Relaxed structures: Pnma CaTiO3(001) on F-43m SiGe(110)

1 cell of CaTiO3(001) on 2 of SiGe(110), with [100] along [001]; the film is strained by +2.6% and +1.6% in the plane and −1.4% along its normal. The learned potential PET-MAD placed the film on the substrate, for up to three pairs of terminations. DFT then relaxed up to 6 Å on each side of the interface, with the rest of the substrate held and the rest of the film rigid, and the same atoms of each slab alone.

The interface (14 Ca, 24 Ge, 4 H, 42 O, 24 Si and 14 Ti atoms), relaxed in r2SCAN+rVV10:
122
Lattice="0 5.5305 0 -7.8213 0 0 0 0 56" pbc="T T F"
H -7.807 0.519 6.998
H -3.897 0.519 6.998
H -5.859 3.64 6.968
H -1.949 3.64 6.968
Si -7.814 1.399 8.205
Si -3.903 1.399 8.205
Ge -5.858 2.748 8.22
Ge -1.948 2.748 8.22
Ge -7.814 0.002 10.14
Ge -3.903 0.002 10.14
Si -5.86 4.153 10.139
Si -1.95 4.153 10.139
Si -7.819 1.384 12.093
Si -3.908 1.384 12.093
Ge -5.862 2.767 12.095
Ge -1.952 2.767 12.095
Ge -3.911 0 14.049
Ge 0 0 14.049
Si -5.866 4.148 14.049
Si -1.955 4.148 14.049
Si -3.911 1.383 16.004
Si 0 1.383 16.004
Ge -5.866 2.765 16.004
Ge -1.955 2.765 16.004
Ge -3.911 0 17.959
Ge 0 0 17.959
Si -5.866 4.148 17.959
Si -1.955 4.148 17.959
Si -3.911 1.383 19.915
Si 0 1.383 19.915
Ge -5.866 2.765 19.915
Ge -1.955 2.765 19.915
Ge -3.911 0 21.87
Ge 0 0 21.87
Si -5.866 4.148 21.87
Si -1.955 4.148 21.87
Si -3.911 1.383 23.825
Si 0 1.383 23.825
Ge -5.866 2.765 23.825
Ge -1.955 2.765 23.825
Ge -3.912 0.007 25.781
Ge -0.002 0.001 25.767
Si -5.866 4.148 25.795
Si -1.959 4.149 25.795
Si -0.005 1.353 27.748
Ge -5.873 2.747 27.735
Ge -1.956 2.748 27.735
Si -3.915 1.366 27.765
Si -5.851 4.229 29.635
Si -1.97 4.228 29.637
Ge -3.913 0.136 29.797
Ge 0 0.126 29.777
O -5.795 3.36 31.12
O -1.981 3.358 31.122
Ca -7.751 2.176 32.088
Ca -3.829 2.088 32.202
O -7.793 4.629 32.529
Ti -5.732 4.719 32.526
Ti -1.812 4.722 32.52
O -3.88 4.647 32.76
O -5.942 0.987 33.134
O -1.802 1.006 33.133
O -5.957 3.611 33.966
O -1.794 3.62 33.985
O -3.873 1.962 34.628
Ti -5.758 1.845 34.923
Ti -1.897 1.848 34.936
Ca -7.748 4.809 34.959
Ca -3.847 4.328 35.087
O -7.784 1.754 35.177
O -5.569 0.235 35.963
O -2.155 0.24 35.968
O -5.546 2.981 36.501
O -2.182 2.981 36.506
O -7.767 4.5 37.197
Ca -3.861 1.599 37.517
Ca -7.765 2.098 37.636
Ti -5.812 4.613 37.576
Ti -1.901 4.613 37.576
O -3.86 4.723 37.953
O -6.113 0.69 38.669
O -1.604 0.699 38.664
O -6.109 3.455 39.125
O -1.602 3.463 39.129
O -3.86 1.955 39.842
Ti -5.813 1.847 40.22
Ti -1.902 1.848 40.219
Ca -7.763 4.862 40.161
Ca -3.859 4.364 40.278
O -7.767 1.737 40.597
O -5.516 0.238 41.312
O -2.201 0.232 41.308
O -5.517 3.004 41.767
O -2.206 2.999 41.771
O -7.767 4.5 42.483
Ca -3.861 1.599 42.803
Ca -7.765 2.098 42.922
Ti -5.812 4.613 42.862
Ti -1.901 4.613 42.862
O -3.86 4.723 43.239
O -1.604 0.699 43.95
O -6.113 0.69 43.955
O -6.115 3.454 44.417
O -1.605 3.462 44.42
O -3.864 1.98 45.162
Ca -7.762 4.886 45.435
Ti -5.8 1.917 45.528
Ti -1.877 1.918 45.534
Ca -3.852 4.378 45.534
O -7.774 1.703 45.862
O -5.578 0.124 46.482
O -2.139 0.127 46.482
O -5.639 2.885 47.11
O -2.078 2.89 47.111
O -7.766 4.445 48.045
Ca -7.763 2.035 48.145
Ti -5.771 4.879 48.102
Ti -1.94 4.88 48.1
Ca -3.854 1.965 48.323
O -3.857 4.43 48.442
O -5.869 0.822 49.041
O -1.839 0.821 49.042

The strained slab of Pnma CaTiO3(001) alone (14 Ca, 42 O and 14 Ti atoms), relaxed in r2SCAN+rVV10:
70
Lattice="0 5.5305 0 -7.8213 0 0 0 0 30.72" pbc="T T F"
O -5.755 2.939 6.537
O -1.96 2.941 6.539
O -7.77 4.854 7.169
Ca -7.768 1.792 7.272
Ca -3.852 1.715 7.447
Ti -5.852 4.404 7.488
Ti -1.865 4.406 7.491
O -3.859 4.826 7.55
O -5.978 0.859 8.46
O -1.745 0.863 8.462
O -6.05 3.616 9.101
O -1.674 3.62 9.105
O -3.869 2.048 9.728
Ti -5.773 1.823 10.049
Ca -7.761 4.899 10.043
Ti -1.88 1.823 10.065
Ca -3.852 4.385 10.144
O -7.782 1.762 10.407
O -5.517 0.276 11.143
O -2.206 0.277 11.146
O -5.526 3.039 11.646
O -2.201 3.04 11.647
O -7.768 4.519 12.332
Ca -3.862 1.619 12.652
Ti -5.813 4.633 12.711
Ti -1.902 4.633 12.711
Ca -7.766 2.118 12.771
O -3.861 4.743 13.088
O -6.114 0.71 13.804
O -1.605 0.719 13.799
O -6.11 3.475 14.26
O -1.603 3.483 14.264
O -3.861 1.975 14.977
Ca -7.764 4.882 15.296
Ti -5.814 1.867 15.355
Ti -1.903 1.868 15.354
Ca -3.86 4.384 15.413
O -7.768 1.757 15.732
O -5.517 0.258 16.447
O -2.202 0.252 16.443
O -5.518 3.024 16.902
O -2.207 3.019 16.906
O -7.768 4.519 17.618
Ca -3.862 1.619 17.938
Ti -5.813 4.633 17.997
Ti -1.902 4.633 17.997
Ca -7.766 2.118 18.056
O -3.861 4.743 18.373
O -6.114 0.71 19.09
O -1.605 0.719 19.085
O -6.115 3.474 19.552
O -1.606 3.482 19.555
O -3.865 2 20.297
Ca -7.763 4.906 20.57
Ti -5.8 1.937 20.663
Ti -1.877 1.938 20.669
Ca -3.853 4.398 20.669
O -7.775 1.723 20.997
O -5.579 0.144 21.617
O -2.139 0.147 21.617
O -5.64 2.905 22.245
O -2.079 2.91 22.245
O -7.767 4.465 23.18
Ti -5.772 4.899 23.237
Ti -1.941 4.9 23.235
Ca -7.764 2.055 23.279
Ca -3.855 1.985 23.458
O -3.858 4.45 23.576
O -5.87 0.842 24.176
O -1.84 0.841 24.176
